Relaxed structures: P4/mmm Sr2Nb5O9(001) on P42/nmc HgI2(001)

5 cells of Sr2Nb5O9(001) on 4 of HgI2(001), with [2-10] along [100]; the film is strained by −4.9% and −4.9% in the plane and +3.1% along its normal. The learned potential PET-MAD placed the film on the substrate, for up to three pairs of terminations. DFT then relaxed up to 6 Å on each side of the interface, with the rest of the substrate held and the rest of the film rigid, and the same atoms of each slab alone.

The interface (16 Hg, 32 I, 25 Nb, 45 O and 10 Sr atoms), relaxed in r2SCAN+rVV10:
128
Lattice="8.8052 0 0 0 8.8052 0 0 0 50.4" pbc="T T F"
I 2.215 -0.001 7.189
I 6.618 -0.001 7.189
I 2.215 4.402 7.189
I 6.618 4.402 7.189
Hg 0.015 4.395 8.961
Hg 4.417 4.395 8.961
Hg 0.015 8.798 8.961
Hg 4.417 8.798 8.961
I 0.012 2.2 10.726
I 4.414 2.2 10.726
I 0.012 6.602 10.726
I 4.414 6.602 10.726
I 2.201 0 13.373
I 6.604 0 13.373
I 2.201 4.403 13.373
I 6.604 4.403 13.373
Hg 2.201 2.201 15.143
Hg 6.604 2.201 15.143
Hg 2.201 6.604 15.143
Hg 6.604 6.604 15.143
I 0 2.201 16.913
I 4.403 2.201 16.913
I 0 6.604 16.913
I 4.403 6.604 16.913
I 2.201 0 19.659
I 6.604 0 19.659
I 2.201 4.403 19.659
I 6.604 4.403 19.659
Hg 0 0 21.429
Hg 4.403 0 21.429
Hg 0 4.403 21.429
Hg 4.403 4.403 21.429
I 0 2.201 23.199
I 4.403 2.201 23.199
I 0 6.604 23.199
I 4.403 6.604 23.199
I 2.278 8.795 26.54
I 6.773 4.581 26.61
Hg 0.121 6.7 26.6
Hg 4.543 6.7 26.616
I 6.784 0.019 26.683
Hg 0.123 2.302 26.697
I 2.293 4.583 26.666
Hg 4.513 2.277 26.784
I 1.5 1.977 30.02
I 0.105 6.459 29.973
I 4.418 7.019 30.071
I 6.066 2.802 30.325
Sr 2.527 4.619 31.534
Sr 3.956 0.865 32.1
Sr 6.506 5.657 32.151
Sr 8.174 2.182 32.699
O 0.032 4.782 32.946
O 6.969 8.048 32.866
O 4.194 3.211 33.012
Sr 0.67 7.503 32.961
O 1.633 0.99 33.081
O 2.908 6.462 33.062
O 5.824 1.274 34.502
O 6.72 3.908 34.466
Nb 4.932 3.064 34.706
Nb 6.71 8.319 34.7
Nb 8.546 4.761 34.837
O 8.485 0.387 34.88
Nb 3.242 6.496 34.891
O 4.967 7.433 34.911
Nb 1.551 1.24 34.956
O 0.543 2.937 34.96
O 7.661 6.518 34.955
O 4.153 4.803 35.218
O 1.451 5.622 35.234
O 2.286 8.218 35.17
O 3.251 2.073 35.28
O 5.195 2.95 36.828
O 6.704 8.358 36.827
Sr 4.16 0.323 36.926
Sr 7.622 2.091 36.93
Sr 2.379 3.897 36.926
O 8.343 4.634 36.869
Sr 5.879 5.64 36.901
Sr 0.552 7.419 36.916
O 1.333 1.189 36.953
O 3.287 6.556 36.967
O 8.505 0.34 38.896
O 5.863 1.22 38.895
O 3.222 2.1 38.896
O 0.58 2.981 38.895
O 6.744 3.862 38.896
O 4.102 4.742 38.895
O 1.461 5.623 38.896
O 7.624 6.503 38.895
O 4.983 7.384 38.896
O 2.341 8.264 38.895
Nb 1.462 1.221 39.007
Nb 4.984 2.982 39.007
Nb 8.506 4.743 39.007
Nb 3.223 6.504 39.007
Nb 6.745 8.265 39.007
O 4.102 0.34 40.888
O 7.624 2.101 40.888
O 2.341 3.862 40.888
O 5.863 5.623 40.888
O 0.58 7.384 40.888
Nb 8.509 0.342 41.119
Nb 5.866 1.216 41.117
Nb 3.225 2.103 41.119
Nb 0.583 2.977 41.117
Nb 6.748 3.864 41.119
Nb 4.105 4.737 41.117
Nb 1.464 5.625 41.119
Nb 7.627 6.499 41.117
Nb 4.987 7.386 41.119
Nb 2.344 8.26 41.117
Nb 1.462 1.227 43.138
Nb 4.984 2.988 43.138
Nb 8.506 4.749 43.138
Nb 3.223 6.51 43.138
Nb 6.745 8.271 43.138
O 8.505 0.345 43.234
O 5.862 1.224 43.238
O 3.222 2.106 43.234
O 0.579 2.985 43.238
O 6.744 3.867 43.234
O 4.101 4.746 43.238
O 1.461 5.628 43.234
O 7.623 6.507 43.238
O 4.983 7.389 43.234
O 2.339 8.268 43.238

The strained slab of P4/mmm Sr2Nb5O9(001) alone (25 Nb, 45 O and 10 Sr atoms), relaxed in r2SCAN+rVV10:
80
Lattice="8.8052 0 0 0 8.8052 0 0 0 24" pbc="T T F"
O 1.464 1.231 6.837
O 5.004 2.99 6.837
O 8.527 4.739 6.838
O 3.239 6.499 6.836
O 6.762 8.279 6.836
Sr 4.124 0.351 6.977
Sr 7.644 2.11 6.975
Sr 2.355 3.874 6.976
Sr 5.876 5.629 6.976
Sr 0.596 7.396 6.976
O 8.521 0.347 8.835
Nb 1.478 1.228 8.834
O 5.88 1.228 8.831
O 3.238 2.109 8.822
O 0.598 2.989 8.838
Nb 5 2.989 8.835
O 6.76 3.87 8.831
O 4.119 4.75 8.833
Nb 8.521 4.75 8.835
O 1.476 5.632 8.83
Nb 3.238 6.511 8.833
O 7.64 6.511 8.82
O 4.999 7.392 8.823
O 2.359 8.273 8.818
Nb 6.761 8.272 8.834
O 1.483 1.224 10.838
O 4.998 2.987 10.839
O 8.52 4.753 10.839
O 3.239 6.514 10.837
O 6.759 8.267 10.838
Sr 4.12 0.347 11.007
Sr 7.642 2.107 11.004
Sr 2.359 3.869 11.005
Sr 5.881 5.629 11.006
Sr 0.598 7.391 11.006
O 8.523 0.345 12.857
O 5.881 1.226 12.856
O 3.24 2.106 12.857
O 0.598 2.987 12.856
O 6.762 3.868 12.857
O 4.12 4.748 12.856
O 1.479 5.628 12.857
O 7.642 6.509 12.856
O 5.001 7.389 12.857
O 2.359 8.27 12.856
Nb 1.479 1.227 12.968
Nb 5.001 2.988 12.968
Nb 8.523 4.749 12.968
Nb 3.24 6.51 12.968
Nb 6.762 8.271 12.968
O 4.119 0.346 14.849
O 7.641 2.107 14.849
O 2.358 3.868 14.849
O 5.88 5.629 14.849
O 0.597 7.39 14.849
Nb 8.526 0.348 15.08
Nb 5.883 1.221 15.078
Nb 3.243 2.109 15.08
Nb 0.6 2.982 15.078
Nb 6.765 3.87 15.08
Nb 4.122 4.743 15.078
Nb 1.482 5.631 15.08
Nb 7.644 6.505 15.078
Nb 5.004 7.392 15.08
Nb 2.361 8.265 15.078
Nb 1.48 1.233 17.099
Nb 5.002 2.994 17.099
Nb 8.524 4.755 17.099
Nb 3.241 6.516 17.099
Nb 6.763 8.277 17.099
O 8.522 0.351 17.195
O 5.879 1.23 17.199
O 3.239 2.112 17.195
O 0.596 2.991 17.199
O 6.761 3.873 17.195
O 4.118 4.752 17.199
O 1.478 5.634 17.195
O 7.64 6.513 17.199
O 5 7.395 17.195
O 2.357 8.274 17.199

The interface (16 Hg, 32 I, 25 Nb, 45 O and 10 Sr atoms), relaxed in r2SCAN+rVV10:
128
Lattice="8.8052 0 0 0 8.8052 0 0 0 50.4" pbc="T T F"
I 2.215 -0.001 7.352
I 6.618 -0.001 7.352
I 2.215 4.402 7.352
I 6.618 4.402 7.352
Hg 0.015 4.395 9.123
Hg 4.417 4.395 9.123
Hg 0.015 8.798 9.123
Hg 4.417 8.798 9.123
I 0.012 2.2 10.889
I 4.414 2.2 10.889
I 0.012 6.602 10.889
I 4.414 6.602 10.889
I 2.201 0 13.536
I 6.604 0 13.536
I 2.201 4.403 13.536
I 6.604 4.403 13.536
Hg 2.201 2.201 15.306
Hg 6.604 2.201 15.306
Hg 2.201 6.604 15.306
Hg 6.604 6.604 15.306
I 0 2.201 17.076
I 4.403 2.201 17.076
I 0 6.604 17.076
I 4.403 6.604 17.076
I 2.201 0 19.821
I 6.604 0 19.821
I 2.201 4.403 19.821
I 6.604 4.403 19.821
Hg 0 0 21.591
Hg 4.403 0 21.591
Hg 0 4.403 21.591
Hg 4.403 4.403 21.591
I 0 2.201 23.361
I 4.403 2.201 23.361
I 0 6.604 23.361
I 4.403 6.604 23.361
I 7.016 4.748 25.801
I 1.356 8.371 26.501
I 1.86 3.764 26.558
Hg 6.676 2.28 26.659
Hg 4.267 5.99 27.035
I 5.771 8.642 27.034
Hg 0.89 5.894 28.09
Hg 2.424 1.327 28.418
I 4.374 2.87 29.722
I 7.425 5.626 29.752
I 8.743 1.568 29.865
I 2.905 7.039 29.93
Nb 0.591 1.578 32.702
O 2.364 2.445 32.708
Nb 4.127 3.327 32.691
O 8.531 3.351 32.733
O 5.896 4.219 32.706
O 3.254 5.096 32.736
Nb 7.663 5.117 32.688
O 0.617 5.992 32.728
Nb 2.379 6.869 32.733
O 7.646 0.687 32.783
O 5.022 1.573 32.765
O 6.758 6.865 32.765
O 4.135 7.756 32.792
O 1.487 8.627 32.755
Nb 5.892 8.622 32.792
Nb 7.653 0.699 34.847
Nb 5.009 1.59 34.83
Nb 2.371 2.461 34.794
Nb 8.534 3.343 34.808
Nb 5.893 4.22 34.785
Nb 3.255 5.091 34.816
Nb 0.609 5.979 34.818
Nb 6.777 6.853 34.831
Nb 1.489 8.627 34.838
Nb 4.135 7.744 34.857
O 3.25 0.704 35.09
O 6.774 2.466 35.087
O 1.491 4.218 35.077
O 5.013 5.975 35.088
O 8.535 7.74 35.092
Nb 0.614 1.582 36.991
Nb 4.133 3.341 36.988
Nb 7.652 5.096 36.989
Nb 2.368 6.858 36.992
Nb 5.894 8.623 36.998
O 7.656 0.702 37.09
O 5.013 1.58 37.084
O 2.372 2.462 37.067
O 8.537 3.34 37.072
O 5.893 4.219 37.067
O 3.252 5.1 37.075
O 0.608 5.978 37.075
O 6.776 6.86 37.085
O 4.131 7.739 37.093
O 1.491 8.623 37.087
Sr 3.256 0.701 38.935
Sr 6.779 2.462 38.935
Sr 1.496 4.223 38.935
Sr 5.018 5.984 38.935
Sr 8.54 7.745 38.935
O 0.606 1.575 39.115
O 4.128 3.336 39.115
O 7.65 5.097 39.115
O 2.367 6.858 39.115
O 5.889 8.619 39.115
O 7.651 0.702 41.13
Nb 0.611 1.58 41.116
O 5.013 1.579 41.128
O 2.368 2.463 41.13
Nb 4.133 3.341 41.116
O 8.535 3.34 41.128
O 5.89 4.224 41.13
O 3.252 5.101 41.128
Nb 7.655 5.102 41.116
O 0.607 5.985 41.13
Nb 2.372 6.863 41.116
O 6.774 6.862 41.128
O 4.129 7.746 41.13
O 1.491 8.623 41.128
Nb 5.894 8.624 41.116
Sr 3.254 0.707 42.955
Sr 6.776 2.468 42.955
Sr 1.493 4.229 42.955
Sr 5.015 5.99 42.955
Sr 8.537 7.751 42.955
O 0.607 1.567 43.147
O 4.129 3.328 43.147
O 7.651 5.089 43.147
O 2.368 6.85 43.147
O 5.89 8.611 43.147

The strained slab of P4/mmm Sr2Nb5O9(001) alone (25 Nb, 45 O and 10 Sr atoms), relaxed in r2SCAN+rVV10:
80
Lattice="8.8052 0 0 0 8.8052 0 0 0 24" pbc="T T F"
O 7.701 0.674 6.795
Nb 0.656 1.556 6.85
O 5.059 1.556 6.794
O 2.417 2.437 6.794
Nb 4.178 3.317 6.85
O 8.581 3.317 6.794
O 5.939 4.197 6.794
O 3.297 5.077 6.794
Nb 7.7 5.078 6.85
O 0.656 5.958 6.794
Nb 2.417 6.839 6.85
O 6.82 6.839 6.794
O 4.178 7.719 6.794
O 1.535 8.599 6.794
Nb 5.939 8.6 6.85
Nb 7.7 0.675 8.889
Nb 5.059 1.555 8.889
Nb 2.417 2.436 8.888
Nb 8.581 3.317 8.889
Nb 5.939 4.197 8.889
Nb 3.298 5.077 8.888
Nb 0.656 5.958 8.889
Nb 6.82 6.838 8.889
Nb 4.178 7.719 8.888
Nb 1.537 8.599 8.889
O 3.298 0.675 9.138
O 6.82 2.436 9.138
O 1.537 4.197 9.138
O 5.059 5.958 9.138
O 8.581 7.719 9.138
Nb 0.656 1.555 11.039
Nb 4.178 3.316 11.039
Nb 7.7 5.077 11.039
Nb 2.417 6.838 11.039
Nb 5.938 8.599 11.039
O 7.699 0.675 11.123
O 5.059 1.555 11.122
O 2.416 2.436 11.122
O 8.581 3.316 11.122
O 5.938 4.197 11.122
O 3.298 5.077 11.122
O 0.655 5.958 11.123
O 6.82 6.838 11.122
O 4.177 7.719 11.122
O 1.537 8.599 11.123
Sr 3.301 0.677 12.979
Sr 6.823 2.438 12.979
Sr 1.54 4.199 12.979
Sr 5.062 5.96 12.979
Sr 8.584 7.721 12.979
O 0.651 1.551 13.16
O 4.173 3.312 13.16
O 7.695 5.073 13.16
O 2.412 6.834 13.16
O 5.934 8.595 13.16
O 7.696 0.678 15.175
Nb 0.655 1.556 15.161
O 5.058 1.556 15.173
O 2.413 2.439 15.175
Nb 4.177 3.317 15.161
O 8.58 3.317 15.173
O 5.935 4.2 15.175
O 3.296 5.077 15.173
Nb 7.699 5.078 15.161
O 0.652 5.961 15.175
Nb 2.416 6.839 15.161
O 6.819 6.839 15.173
O 4.174 7.722 15.175
O 1.535 8.6 15.173
Nb 5.938 8.6 15.161
Sr 3.299 0.683 17
Sr 6.821 2.444 17
Sr 1.538 4.205 17
Sr 5.06 5.966 17
Sr 8.582 7.727 17
O 0.651 1.543 17.192
O 4.174 3.304 17.192
O 7.696 5.065 17.192
O 2.413 6.826 17.192
O 5.935 8.587 17.192
